Relaxed surfaces of PtLi2F6 (P-31m)

Miller indices refer to the conventional cell with roughly a = 5.0 Å, c = 4.5 Å. A slab's termination, or an adsorbate's site, needn't be the most stable one. Unless it was free, the lattice is the bulk crystal's, which may come from another functional.

A (10-10) slab (18 F, 6 Li and 3 Pt atoms), relaxed in r2SCAN:
27
Lattice="4.4448 0 0 0 4.9157 0 0 0 25.5723" pbc="T T F"
F 3.399 1.595 7.125
F 1.046 3.321 7.125
Li 2.222 0 7.268
F 1.133 0.875 8.522
Pt 0 2.458 8.516
F 3.312 4.041 8.522
F 3.344 1.631 9.911
F 1.101 3.285 9.911
Li 2.222 0 9.983
F 1.115 0.805 11.406
Li 2.222 2.458 11.357
F 3.33 4.111 11.406
Pt 0 0 12.786
F 3.329 1.597 12.786
F 1.116 3.318 12.786
F 1.115 0.805 14.167
Li 2.222 2.458 14.215
F 3.33 4.111 14.167
Li 2.222 0 15.589
F 3.344 1.631 15.662
F 1.101 3.285 15.662
F 1.133 0.875 17.05
Pt 0 2.458 17.057
F 3.312 4.041 17.05
Li 2.222 0 18.304
F 3.399 1.595 18.447
F 1.046 3.321 18.447

A (0001) slab (18 F, 6 Li and 3 Pt atoms), relaxed in r2SCAN:
27
Lattice="4.9157 0 0 -2.4578 4.2571 0 0 0 27.5545" pbc="T T F"
Li 2.458 1.419 7.901
F 0.702 1.357 8.151
F -1.633 2.97 8.151
F 0.931 4.186 8.151
Pt 0 0 9.325
F 1.614 0.034 10.438
F 4.079 1.381 10.438
F 1.68 2.842 10.438
Li 0 2.838 11.508
Li 2.458 1.419 11.605
F 0.788 1.389 12.661
F -1.65 2.88 12.661
F 0.861 4.246 12.661
Pt 0 0 13.777
F 1.597 0.011 14.894
F 4.107 1.377 14.894
F 1.669 2.869 14.894
Li 0 2.838 15.95
Li 2.458 1.419 16.046
F 0.777 1.415 17.117
F -1.621 2.877 17.117
F 0.844 4.223 17.117
Pt 0 0 18.229
F 1.527 0.071 19.403
F 4.091 1.287 19.403
F 1.756 2.9 19.403
Li 0 2.838 19.654

A (10-11) slab (24 F, 8 Li and 4 Pt atoms), relaxed in r2SCAN:
36
Lattice="4.9157 0 0 2.4578 6.1546 0 0 0 26.9846" pbc="T T F"
F 3.208 0.451 7.121
F 3.345 5.602 8.059
Li 2.4 4.104 8.548
F 1.69 2.099 8.609
Pt 2.431 0.298 8.839
F 5.605 4.625 8.992
Li 4.974 2.819 9.51
F 4.05 1.119 9.615
F 3.273 3.64 10.19
F 1.627 0.124 10.662
F 5.785 2.668 11.206
Li 4.914 0.851 11.406
F 6.565 5.223 11.705
Pt 2.472 3.474 11.967
F 3.276 1.716 12.194
Li 4.895 6.062 12.425
F 4.064 4.28 12.741
F 0.784 0.684 13.254
F 1.674 3.322 13.731
F 5.768 5.881 14.244
Li 4.937 4.099 14.56
F 4.098 2.291 14.791
Pt 4.902 0.533 15.017
F 3.266 4.938 15.28
Li 2.459 3.155 15.578
F 1.588 1.338 15.778
F 5.747 3.882 16.322
F 4.1 0.367 16.795
F 3.324 2.887 17.37
Li 2.399 1.187 17.475
F 4.227 5.535 17.993
Pt 4.942 3.708 18.146
F 0.768 1.907 18.375
Li 2.515 6.057 18.437
F 6.486 4.559 18.926
F 4.165 3.555 19.863

A (20-21) slab (36 F, 12 Li and 6 Pt atoms), relaxed in r2SCAN:
54
Lattice="4.9157 0 0 2.4578 9.8564 0 0 0 27.2788" pbc="T T F"
F 3.158 1.642 7.167
F 1.574 3.658 8.055
F 0.856 1.004 8.346
Li 4.889 4.599 8.571
Pt 2.374 2.086 8.83
F 3.364 5.853 9.005
F 3.973 3.136 9.315
Li 7.287 9.652 9.296
F 3.144 0.42 9.575
F 6.629 7.816 9.884
F 5.824 5.209 10.197
F 1.578 2.556 10.607
Li 4.977 8.831 10.614
Pt 2.502 6.209 10.699
Li 4.901 3.523 11.035
F 3.266 9.764 10.988
F 4.096 7.222 11.206
F 3.273 4.608 11.49
F 4.1 1.899 11.927
Li 2.423 2.936 12.302
F 5.793 9.165 12.263
F 1.66 6.603 12.434
Pt 4.931 0.329 12.724
F 5.694 3.934 12.833
Li 4.931 7.54 13.038
F 1.608 1.335 13.194
F 3.286 8.584 13.483
F 4.088 5.944 13.796
F 3.307 3.337 14.085
Li 2.443 6.988 14.241
F 4.137 0.738 14.446
Pt 4.901 4.343 14.555
F 5.713 7.925 14.845
Li 2.493 1.736 14.977
F 1.581 5.364 15.016
F 0.816 2.772 15.352
F 1.643 0.064 15.789
F 3.277 7.306 16.073
Li 4.931 1.148 16.243
F 4.108 4.764 16.29
Pt 4.872 8.319 16.58
F 3.337 2.116 16.672
Li 2.397 5.697 16.665
F 6.465 9.319 17.081
F 5.66 6.712 17.395
F 1.772 4.251 17.704
F 0.943 1.536 17.964
Li 5.002 4.876 17.983
F 4.009 8.675 18.274
Pt 2.541 2.586 18.449
Li 0.027 0.073 18.708
F 4.059 3.668 18.933
F 3.342 1.014 19.224
F 1.757 3.03 20.111
